Relaxed structures from a DFT study of TiI4 adsorbed on α-cristobalite SiO2(101) with 4.9 single silanols per nm²

They can include metastable forms and reference structures, such as a clean host or a free molecule. Learned potentials proposed many of the starting structures, and made any amorphous part.

A slab (H16I4O64Si32Ti), relaxed in r2SCAN+rVV10 with the first 40 atoms held:
117
Lattice="12.8567 0 0 -2.0524 12.6918 0 0 0 29" pbc="T T F"
H 7.08 2.814 5
H 3.353 5.987 5
H -0.375 9.16 5
H 8.755 12.333 5
H 1.73 0.184 5.474
H 10.859 3.357 5.474
H 7.132 6.53 5.474
H 3.405 9.703 5.474
O 5.86 1.102 6.332
O 2.133 4.275 6.332
O 11.262 7.448 6.332
O 7.535 10.621 6.332
Si 6.589 2.542 6.355
Si 2.862 5.715 6.355
Si -0.866 8.888 6.355
Si 8.264 12.061 6.355
Si 2.254 0.294 6.843
O 9.267 0.518 6.773
Si 11.383 3.467 6.843
O 5.539 3.691 6.773
Si 7.656 6.64 6.843
O 1.812 6.864 6.773
Si 3.929 9.813 6.843
O 10.941 10.037 6.773
O 0 2.816 6.898
O 9.129 5.989 6.898
O 5.402 9.162 6.898
O 1.675 12.335 6.898
Si 5.232 0.017 7.345
O 2.383 1.84 7.29
Si 1.505 3.19 7.345
O 11.512 5.013 7.29
Si 10.634 6.363 7.345
O 7.785 8.186 7.29
Si 6.907 9.536 7.345
O 4.058 11.358 7.29
O 7.806 2.577 7.414
O 4.078 5.75 7.414
O 0.351 8.923 7.414
O 9.48 12.096 7.414
Si 1.653 8.068 7.849
Si 9.106 1.72 7.852
O 10.408 2.676 7.864
Si 5.375 4.891 7.853
O 6.681 5.843 7.864
O 2.954 9.023 7.865
Si 10.775 11.239 7.851
O -0.772 12.187 7.865
O 5.271 0.616 8.842
O 1.539 3.837 8.822
O 10.649 6.981 8.836
O 6.933 10.181 8.821
O 5.154 4.319 9.347
O 10.541 10.677 9.347
O 8.923 1.155 9.352
O 1.473 7.505 9.353
O 0.165 2.075 10.187
O 5.557 8.461 10.236
Si 4.65 0.367 10.307
Si 0.905 3.512 10.263
O 9.196 5.317 10.268
Si 10.005 6.716 10.29
Si 6.295 9.904 10.272
O 1.791 11.652 10.314
O 3.632 1.577 10.631
O -0.167 4.664 10.649
O 5.252 11.079 10.638
O 9.019 7.93 10.67
Si 9.425 1.335 10.882
Si 5.677 4.485 10.872
Si 1.983 7.675 10.88
Si 11.075 10.833 10.866
O 7.142 3.829 11.025
O -0.316 10.172 10.985
O 10.908 0.73 11.074
O 3.462 7.081 11.086
Si 12.453 1.082 11.345
O 9.535 2.894 11.306
O 5.824 6.042 11.279
O 2.045 9.219 11.349
O -1.635 12.384 11.303
O 5.812 0.377 11.427
O 2.062 3.548 11.386
Si 8.662 4.252 11.371
O 11.202 6.688 11.383
Si 5.009 7.433 11.37
O 7.472 9.94 11.377
Si 1.194 10.592 11.375
Si -0.321 5.86 11.718
O 8.397 0.537 11.828
Si 3.386 2.7 11.771
O 4.645 3.711 11.849
O 0.956 6.824 11.798
Si 8.773 9.079 11.786
Si 5.088 12.21 11.796
O 10.062 10.054 11.855
O -0.223 1.845 12.778
O 8.82 4.976 12.814
O 5.184 8.128 12.832
O 1.297 11.323 12.828
H 0.657 1.812 13.178
O 3.041 1.981 13.188
H -0.616 4.162 13.155
O -0.499 5.127 13.204
H 6.076 8.121 13.205
O 8.382 8.426 13.221
H 4.832 10.571 13.29
O 4.943 11.526 13.251
H 3.447 1.124 13.357
H 9.166 4.478 13.564
H 8.948 7.735 13.579
H 1.147 10.785 13.61
I -0.95 8.104 14.569
I 2.257 5.138 14.979
Ti -0.224 5.716 15.354
I 10.885 3.753 15.653
I -0.088 6.258 17.868

A slab (H16I4O64Si32Ti), relaxed in r2SCAN+rVV10 with the first 40 atoms held:
117
Lattice="12.8567 0 0 -2.0524 12.6918 0 0 0 29" pbc="T T F"
H 7.08 2.814 5
H 3.353 5.987 5
H -0.375 9.16 5
H 8.755 12.333 5
H 1.73 0.184 5.474
H 10.859 3.357 5.474
H 7.132 6.53 5.474
H 3.405 9.703 5.474
O 5.86 1.102 6.332
O 2.133 4.275 6.332
O 11.262 7.448 6.332
O 7.535 10.621 6.332
Si 6.589 2.542 6.355
Si 2.862 5.715 6.355
Si -0.866 8.888 6.355
Si 8.264 12.061 6.355
Si 2.254 0.294 6.843
O 9.267 0.518 6.773
Si 11.383 3.467 6.843
O 5.539 3.691 6.773
Si 7.656 6.64 6.843
O 1.812 6.864 6.773
Si 3.929 9.813 6.843
O 10.941 10.037 6.773
O 0 2.816 6.898
O 9.129 5.989 6.898
O 5.402 9.162 6.898
O 1.675 12.335 6.898
Si 5.232 0.017 7.345
O 2.383 1.84 7.29
Si 1.505 3.19 7.345
O 11.512 5.013 7.29
Si 10.634 6.363 7.345
O 7.785 8.186 7.29
Si 6.907 9.536 7.345
O 4.058 11.358 7.29
O 7.806 2.577 7.414
O 4.078 5.75 7.414
O 0.351 8.923 7.414
O 9.48 12.096 7.414
Si 10.776 11.239 7.847
Si 9.107 1.72 7.851
O 10.409 2.675 7.864
Si 5.378 4.892 7.853
O 6.681 5.847 7.863
Si 1.649 8.066 7.856
O 2.953 9.019 7.864
O -0.773 12.187 7.866
O 5.264 0.62 8.842
O 1.53 3.82 8.83
O 10.676 7.009 8.819
O 6.921 10.172 8.826
O 10.529 10.669 9.335
O 8.922 1.157 9.353
O 5.189 4.324 9.354
O 1.447 7.511 9.361
O 0.14 2.099 10.243
O 9.226 5.302 10.188
Si 9.994 6.727 10.245
O 5.463 8.504 10.236
Si 4.626 0.377 10.302
Si 0.885 3.539 10.277
Si 6.257 9.917 10.271
O 1.769 11.661 10.301
O 3.615 1.595 10.624
O -0.162 4.72 10.628
O 8.949 7.908 10.578
O 5.252 11.127 10.627
Si 9.414 1.362 10.883
Si 5.672 4.531 10.888
Si 1.915 7.683 10.904
Si 11.036 10.817 10.861
O -0.348 10.175 10.999
O 10.886 0.743 11.107
O 7.15 3.927 11.117
O 3.393 7.08 11.119
O 9.534 2.924 11.28
O 5.777 6.096 11.274
O -1.682 12.365 11.31
O 5.78 0.383 11.434
Si 12.435 1.08 11.381
O 2.05 3.575 11.398
Si 8.696 4.299 11.353
O 11.148 6.737 11.38
Si 4.934 7.469 11.374
O 2.007 9.235 11.352
O 7.425 9.906 11.389
Si 1.161 10.612 11.372
Si 8.73 9.019 11.736
O 8.37 0.589 11.835
Si 3.378 2.724 11.762
O 4.636 3.737 11.84
Si -0.397 5.866 11.75
O 0.876 6.86 11.835
O 10.011 10.004 11.81
Si 5.077 12.246 11.793
O -0.218 1.787 12.836
O 8.915 5.036 12.795
O 5.108 8.164 12.837
O 1.274 11.372 12.81
O 8.403 8.271 13.145
H 0.656 1.686 13.237
O 3.058 2.01 13.189
H 9.811 4.98 13.156
O -0.759 5.17 13.179
H 8.662 7.343 13.216
H 6.008 8.208 13.185
H 3.451 1.143 13.339
H -0.394 4.295 13.349
H 4.672 10.651 13.301
O 4.989 11.558 13.253
H 0.893 10.932 13.578
I -1.007 9.005 14.71
I 8.602 11.693 14.672
I 1.53 0.249 15.933
Ti 10.705 10.975 15.881
I 10.118 10.301 18.257

A slab (H16I4O64Si32Ti), relaxed in r2SCAN+rVV10 with the first 40 atoms held:
117
Lattice="12.8567 0 0 -2.0524 12.6918 0 0 0 29" pbc="T T F"
H 7.08 2.814 5
H 3.353 5.987 5
H -0.375 9.16 5
H 8.755 12.333 5
H 1.73 0.184 5.474
H 10.859 3.357 5.474
H 7.132 6.53 5.474
H 3.405 9.703 5.474
O 5.86 1.102 6.332
O 2.133 4.275 6.332
O 11.262 7.448 6.332
O 7.535 10.621 6.332
Si 6.589 2.542 6.355
Si 2.862 5.715 6.355
Si -0.866 8.888 6.355
Si 8.264 12.061 6.355
Si 2.254 0.294 6.843
O 9.267 0.518 6.773
Si 11.383 3.467 6.843
O 5.539 3.691 6.773
Si 7.656 6.64 6.843
O 1.812 6.864 6.773
Si 3.929 9.813 6.843
O 10.941 10.037 6.773
O 0 2.816 6.898
O 9.129 5.989 6.898
O 5.402 9.162 6.898
O 1.675 12.335 6.898
Si 5.232 0.017 7.345
O 2.383 1.84 7.29
Si 1.505 3.19 7.345
O 11.512 5.013 7.29
Si 10.634 6.363 7.345
O 7.785 8.186 7.29
Si 6.907 9.536 7.345
O 4.058 11.358 7.29
O 7.806 2.577 7.414
O 4.078 5.75 7.414
O 0.351 8.923 7.414
O 9.48 12.096 7.414
Si 9.101 1.718 7.85
O 10.409 2.668 7.866
Si 5.38 4.893 7.852
O 6.681 5.849 7.862
Si 1.651 8.065 7.855
O 2.953 9.02 7.863
Si 10.779 11.24 7.853
O -0.774 12.193 7.864
O 5.247 0.651 8.828
O 1.526 3.795 8.842
O 10.669 7.001 8.824
O 6.94 10.181 8.82
O 8.857 1.147 9.341
O 5.205 4.328 9.354
O 1.46 7.502 9.359
O 10.576 10.685 9.356
O 9.267 5.274 10.219
O 5.466 8.5 10.198
Si 4.588 0.405 10.276
O 0.085 2.143 10.306
Si 0.89 3.551 10.304
Si 10.004 6.716 10.26
Si 6.257 9.912 10.251
O 1.742 11.683 10.25
O 3.58 1.616 10.625
O -0.123 4.769 10.631
O 8.945 7.889 10.593
O 5.237 11.112 10.592
Si 9.367 1.311 10.866
Si 5.687 4.545 10.886
Si 1.935 7.707 10.896
Si 11.041 10.847 10.898
O 10.836 0.663 11.009
O 7.161 3.935 11.129
O 3.409 7.099 11.134
O -0.335 10.251 11.113
O 9.51 2.863 11.289
O 5.801 6.112 11.266
O 2.044 9.271 11.288
O 5.756 0.404 11.394
Si 12.348 1.089 11.381
O 2.05 3.566 11.427
Si 8.715 4.266 11.371
O 11.161 6.757 11.391
Si 4.956 7.481 11.359
O 7.414 9.903 11.382
Si 1.204 10.646 11.381
O -1.728 12.395 11.364
Si 8.722 9.02 11.733
O 8.344 0.52 11.84
Si 3.4 2.738 11.789
O 4.636 3.776 11.832
Si -0.37 5.904 11.759
O 0.889 6.917 11.845
O 10.003 10.002 11.807
Si 5.013 12.221 11.753
O 12.483 1.848 12.817
O 8.954 4.976 12.822
O 5.181 8.204 12.806
O 1.361 11.341 12.846
O 8.368 8.292 13.147
O 3.297 2.049 13.246
H 9.861 4.938 13.157
O -0.716 5.2 13.187
H 6.08 8.145 13.16
H 4.947 10.55 13.24
H 2.256 11.402 13.203
O 4.699 11.48 13.166
H 2.971 1.144 13.289
H 8.711 7.401 13.282
H -0.295 4.351 13.368
H 12.341 1.325 13.613
I 8.508 11.757 14.621
I -1.121 9.055 14.789
I 1.445 0.332 15.848
Ti 10.624 11.058 15.874
I 10.02 10.492 18.274
